Relaxed surfaces of Hf7ZrO16 (I-4m2)

Miller indices refer to the conventional cell with roughly a = 7.2 Å, c = 10.5 Å. A slab's termination, or an adsorbate's site, needn't be the most stable one. Unless it was free, the lattice is the bulk crystal's, which may come from another functional.

A (101) slab (21 Hf, 48 O and 3 Zr atoms), relaxed in r2SCAN with the first 32 atoms held:
72
Lattice="7.1596 0 0 -3.5798 6.3178 0 0 0 31.5452" pbc="T T F"
O 1.787 3.101 11.925
O 5.372 3.101 11.925
O 0 0.406 12.231
O 3.58 0.405 12.246
O -1.788 5.246 13.399
O 1.788 5.246 13.399
O 0 2.553 13.718
O 3.58 2.557 13.709
Zr 0 0.233 14.297
Hf 3.58 0.228 14.294
Hf -1.791 3.391 14.297
Hf 1.791 3.391 14.297
O 1.801 1.079 14.879
O 5.359 1.079 14.879
O 0 4.698 15.192
O 3.58 4.683 15.198
O -1.778 3.218 16.35
O 1.778 3.218 16.35
O 0 0.522 16.67
O 3.58 0.516 16.678
Hf 1.791 1.364 17.246
Hf 5.369 1.364 17.246
Hf 0 4.522 17.246
Hf 3.58 4.526 17.249
O -1.793 5.362 17.824
O 1.793 5.362 17.824
O 0 2.666 18.146
O 3.58 2.667 18.13
O 1.788 1.189 19.299
O 5.372 1.189 19.299
O 0 4.818 19.608
O 3.58 4.814 19.617
O 1.882 3.091 7.563
O 5.278 3.091 7.563
O 0 0.34 7.752
O 3.58 0.28 7.791
Hf 1.778 1.22 8.394
Hf 5.382 1.22 8.394
Hf 3.58 4.193 8.481
Zr 0 4.355 8.514
O -1.806 5.168 9.062
O 1.806 5.168 9.062
O 0 2.457 9.304
O 3.58 2.396 9.368
O 1.761 0.994 10.455
O 5.399 0.994 10.455
O 0 4.595 10.741
O 3.58 4.559 10.751
Hf -1.805 5.452 11.319
Hf 1.805 5.452 11.319
Hf 0 2.261 11.351
Hf 3.58 2.262 11.399
Hf 0 2.454 20.222
Zr 3.58 2.458 20.223
Hf -1.789 5.654 20.169
Hf 1.789 5.654 20.169
O -1.779 3.341 20.808
O 1.779 3.341 20.808
O 0 0.598 21.084
O 3.58 0.589 21.092
O -1.797 5.482 22.209
O 1.797 5.482 22.209
O 0 2.74 22.48
O 3.58 2.749 22.475
Hf -1.788 3.627 23.032
Hf 1.788 3.627 23.032
Hf 0 0.363 23.147
Hf 3.58 0.367 23.153
O 1.792 1.296 23.76
O 5.367 1.296 23.76
O 0 4.804 23.963
O 3.58 4.805 23.971

A (101) slab (21 Hf, 48 O and 3 Zr atoms), relaxed in r2SCAN with the first 32 atoms held:
72
Lattice="7.1596 0 0 -3.5798 6.3178 0 0 0 31.5469" pbc="T T F"
O 1.801 1.079 11.929
O 5.359 1.079 11.929
O 0 4.698 12.241
O 3.58 4.683 12.248
O -1.778 3.218 13.399
O 1.778 3.218 13.399
O 0 0.522 13.72
O 3.58 0.516 13.728
Hf 1.791 1.364 14.296
Hf 5.369 1.364 14.296
Hf 0 4.522 14.296
Hf 3.58 4.526 14.299
O -1.793 5.362 14.874
O 1.793 5.362 14.874
O 0 2.666 15.195
O 3.58 2.667 15.18
O 1.788 1.189 16.348
O 5.372 1.189 16.348
O 0 4.818 16.658
O 3.58 4.814 16.667
Hf 0 2.489 17.243
Zr 3.58 2.494 17.246
Hf -1.789 5.652 17.246
Hf 1.789 5.652 17.246
O -1.779 3.34 17.828
O 1.779 3.34 17.828
O 0 0.641 18.141
O 3.58 0.627 18.147
O -1.802 5.479 19.299
O 1.802 5.479 19.299
O 0 2.777 19.627
O 3.58 2.783 19.619
O 1.802 1.08 7.574
O 5.358 1.08 7.574
O 0 4.58 7.787
O 3.58 4.584 7.788
Hf -1.79 5.523 8.394
Hf 1.79 5.523 8.394
Hf 0 2.273 8.512
Hf 3.58 2.256 8.51
O 1.789 3.135 9.073
O 5.371 3.135 9.073
O 0 0.407 9.319
O 3.58 0.4 9.335
O -1.79 5.286 10.456
O 1.79 5.286 10.456
O 0 2.554 10.738
O 3.58 2.555 10.733
Hf -1.792 3.426 11.32
Hf 1.792 3.426 11.32
Zr 0 0.232 11.37
Hf 3.58 0.227 11.372
Hf 0 0.433 20.222
Hf 3.58 0.428 20.224
Hf -1.789 3.627 20.17
Hf 1.789 3.627 20.17
O 1.797 1.305 20.8
O 5.363 1.305 20.8
O 0 4.885 21.076
O 3.58 4.89 21.09
O -1.793 3.451 22.212
O 1.793 3.451 22.212
O 0 0.746 22.448
O 3.58 0.716 22.47
Hf 1.793 1.59 23.025
Hf 5.366 1.59 23.025
Hf 3.58 4.644 23.145
Zr 0 4.649 23.163
O -1.811 5.606 23.756
O 1.811 5.606 23.756
O 0 2.775 23.982
O 3.58 2.771 23.968
